Relaxed point defects in Cu3Ga3Be2Hg2Te10 (C2)

Each is one defect in a periodic cell, named by the atoms that it adds and removes. Nearby atoms may have rearranged, and its site needn't be the most stable one. Unless it was free, the lattice is the bulk crystal's, which may come from another functional.

One interstitial H atom (Be8Cu12Ga12HHg8Te40, charge +1), loosely relaxed in r2SCAN+rVV10:
81
Lattice="-12.1847 0 -0.016 -6.0977 0 11.9951 -3.0435 14.9086 -6.0055" pbc="T T T"
Te -10.766 13.459 -4.738
Te -4.674 13.465 -4.734
Be -12.199 8.913 -3.031
Be -6.095 8.926 -3.024
Hg -15.264 11.985 -3.01
Hg -9.173 11.977 -3.001
Ga -12.195 14.876 -3.014
Ga -6.109 14.871 -3.008
Te -13.699 7.422 -1.761
Te -7.531 7.359 -1.759
Te -10.591 4.442 -1.455
Te -10.97 10.412 -1.497
Te -4.876 10.436 -1.512
Te -4.487 4.444 -1.439
Te -13.629 13.458 -1.295
Te -7.546 13.456 -1.283
Hg -8.907 9.115 -0.171
Ga -12.29 5.944 -0.112
Cu -12.201 0.071 -0.015
Cu -6.115 0.074 0.001
Cu -9.172 2.874 -0.023
Cu -3.067 2.875 -0.004
Ga -6.08 5.995 -0.004
Hg -15.252 8.956 -0.013
Be -12.207 11.925 0
Be -6.098 11.934 -0.005
Te -16.861 13.489 1.245
Te -10.774 13.478 1.255
Te -7.698 4.421 1.393
Te -13.833 4.451 1.413
Te -10.696 1.491 1.474
Te -4.605 1.492 1.486
Te -10.857 7.597 1.498
Te -13.487 10.476 1.505
Te -7.324 10.496 1.567
Te -4.648 7.41 1.704
H -10.416 6.268 2.605
Ga -12.215 3.032 2.962
Ga -6.094 3.04 3.006
Cu -15.254 5.871 2.984
Be -6.082 8.926 2.995
Be -12.273 8.986 3.015
Hg -15.288 12.031 3.013
Hg -9.198 12.025 3.022
Ga -18.3 14.895 2.971
Ga -12.205 14.896 2.982
Cu -8.946 5.676 3.188
Te -13.67 7.412 4.272
Te -7.542 7.444 4.316
Te -13.71 1.496 4.493
Te -7.612 1.493 4.504
Te -17.045 10.438 4.482
Te -10.971 10.441 4.489
Te -10.626 4.424 4.586
Te -4.492 4.453 4.567
Te -19.721 13.473 4.705
Te -13.631 13.48 4.713
Cu -12.192 0.078 5.973
Cu -6.107 0.071 5.988
Cu -15.25 2.884 5.977
Cu -9.141 2.877 5.997
Ga -12.225 6.023 5.996
Ga -6.094 5.987 6.009
Hg -15.24 8.957 6
Hg -9.163 8.973 6.016
Be -18.297 11.919 5.978
Be -12.213 11.927 5.992
Te -13.816 4.444 7.407
Te -7.723 4.45 7.418
Te -10.705 1.507 7.47
Te -4.612 1.501 7.474
Te -13.45 10.448 7.506
Te -19.536 10.455 7.503
Te -16.832 7.41 7.688
Te -10.747 7.408 7.685
Ga -6.12 3.04 8.984
Ga -12.208 3.052 8.99
Cu -15.265 5.849 8.964
Cu -9.178 5.852 8.969
Te -13.712 1.496 10.498
Te -7.616 1.497 10.508

One interstitial H atom (Be8Cu12Ga12HHg8Te40, charge -1), loosely relaxed in r2SCAN+rVV10:
81
Lattice="-12.1847 0 -0.016 -6.0977 0 11.9951 -3.0435 14.9086 -6.0055" pbc="T T T"
Te -10.752 13.499 -4.766
Te -4.674 13.475 -4.747
Be -12.174 8.923 -3.002
Be -6.105 8.938 -2.996
Hg -15.261 11.981 -3.024
Hg -9.182 11.976 -3.02
Ga -6.098 14.892 -3.015
Te -13.672 7.445 -1.719
Te -7.6 7.431 -1.736
Te -10.578 4.477 -1.489
Te -4.498 4.453 -1.467
Te -10.957 10.453 -1.506
Te -4.867 10.452 -1.508
Te -13.656 13.52 -1.332
Te -7.556 13.48 -1.306
Cu -9.164 2.912 -0.053
Ga -6.108 6.018 -0.064
Be -12.264 11.968 -0.051
Cu -6.104 0.099 -0.043
Cu -0.027 0.086 -0.026
Cu -3.073 2.897 -0.025
Ga -12.209 6.005 -0.047
Hg -9.172 8.958 0.027
Hg -15.17 9.079 0.043
Be -6.115 11.947 -0.026
Te -16.871 13.488 1.237
Te -10.782 13.489 1.237
Te -10.706 1.52 1.43
Te -7.662 4.425 1.373
Te -13.818 4.453 1.385
Te -4.594 1.495 1.467
Te -13.314 10.458 1.488
Te -7.348 10.456 1.493
Te -4.682 7.448 1.634
Te -10.705 7.307 1.676
Hg -15.178 11.933 2.847
Ga -9.171 -0.001 2.95
Cu -15.361 5.828 2.881
Cu -9.079 5.79 2.947
Ga -6.097 3.042 2.979
Ga -12.206 3.058 2.963
Be -6.12 8.924 2.993
Hg -9.191 11.971 2.956
Ga -18.302 14.904 2.959
Ga -12.216 14.889 2.979
Be -11.668 8.212 3.75
Te -13.874 7.393 4.238
Te -7.609 7.44 4.287
Te -17.044 10.49 4.42
Te -13.73 1.537 4.488
Te -7.62 1.5 4.481
Te -10.55 4.398 4.504
Te -10.954 10.449 4.514
Te -4.521 4.452 4.556
H -10.962 7.399 4.67
Te -19.748 13.476 4.669
Te -13.655 13.463 4.686
Ga -11.998 6.273 5.717
Be -18.274 11.963 5.937
Cu -12.223 0.112 5.97
Cu -6.107 0.098 5.989
Cu -9.151 2.872 6.001
Cu -15.207 2.977 6.019
Ga -6.134 6.025 5.958
Hg -15.301 9.016 6.01
Be -12.217 11.935 5.981
Hg -9.105 9.076 6.097
Te -13.694 4.567 7.318
Te -7.732 4.471 7.406
Te -10.712 1.509 7.48
Te -4.594 1.536 7.458
Te -19.446 10.512 7.526
Te -13.45 10.453 7.494
Te -16.852 7.406 7.675
Te -10.712 7.466 7.737
Ga -12.247 3.11 8.93
Cu -15.214 5.855 8.907
Ga -6.111 3.074 8.97
Cu -9.146 5.886 8.996
Te -13.711 1.521 10.468
Te -7.623 1.515 10.481

One interstitial H atom (Be8Cu12Ga12HHg8Te40, atomic moments summing to 0.7 μB), relaxed in r2SCAN+rVV10:
81
Lattice="-12.1847 0 -0.016 -6.0977 0 11.9951 -3.0435 14.9086 -6.0055" pbc="T T T"
Te -10.777 13.483 -4.751
Te -4.7 13.459 -4.723
Be -12.194 8.92 -3.001
Be -6.108 8.944 -3.02
Hg -15.253 11.996 -3.002
Hg -9.185 11.991 -3.015
Ga -6.135 14.898 -3.011
Te -13.623 7.38 -1.705
Te -7.571 7.438 -1.727
Te -10.96 10.441 -1.51
Te -4.858 10.429 -1.512
Te -4.504 4.47 -1.426
Te -10.505 4.349 -1.326
Te -13.628 13.487 -1.298
Te -7.554 13.465 -1.286
Cu -6.116 0.077 -0.026
Cu -3.078 2.91 0.013
Ga -12.159 5.965 0.009
Ga -6.077 6.082 -0.023
Hg -15.213 8.942 -0.03
Hg -9.155 8.95 0.003
Be -12.211 11.936 -0.019
Be -6.114 11.912 -0.017
Cu -8.955 2.711 0.269
H -8.075 1.825 1.215
Te -16.864 13.452 1.242
Te -10.774 13.478 1.257
Te -13.837 4.476 1.426
Te -10.845 1.478 1.528
Te -4.632 1.517 1.477
Te -7.682 4.595 1.458
Te -13.453 10.462 1.493
Te -7.36 10.45 1.51
Te -10.754 7.431 1.713
Te -4.633 7.452 1.716
Ga -18.316 14.878 2.937
Ga -9.164 0.019 2.964
Ga -12.272 3.088 3.042
Ga -6.12 3.094 2.992
Cu -15.254 5.9 2.997
Cu -9.18 5.923 3.04
Be -6.109 8.945 3.003
Be -12.214 8.95 2.987
Hg -15.271 11.975 3.004
Hg -9.171 11.995 2.999
Ga -12.214 14.895 2.975
Te -13.659 7.428 4.286
Te -7.556 7.431 4.319
Te -13.749 1.498 4.531
Te -7.625 1.531 4.494
Te -17.052 10.431 4.503
Te -10.958 10.44 4.489
Te -10.598 4.464 4.575
Te -4.494 4.472 4.573
Te -19.73 13.483 4.706
Te -13.633 13.47 4.706
Cu -12.211 0.073 5.986
Cu -6.133 0.082 5.972
Cu -15.27 2.911 6.004
Cu -9.146 2.913 6.005
Ga -12.208 6.018 5.997
Ga -6.106 6.001 6.016
Hg -15.267 8.908 6.025
Hg -9.16 8.954 6.014
Be -18.307 11.922 5.99
Be -12.219 11.916 5.984
Te -13.828 4.473 7.424
Te -10.702 1.512 7.459
Te -4.635 1.506 7.471
Te -7.702 4.451 7.456
Te -19.544 10.44 7.506
Te -13.469 10.448 7.494
Te -16.836 7.373 7.738
Te -10.744 7.413 7.708
Ga -12.194 3.081 8.964
Ga -6.08 3.056 9.04
Cu -9.153 5.874 9.004
Cu -15.261 5.825 9.062
Te -13.694 1.484 10.423
Te -7.65 1.518 10.507
Cu -6.172 0.059 11.97
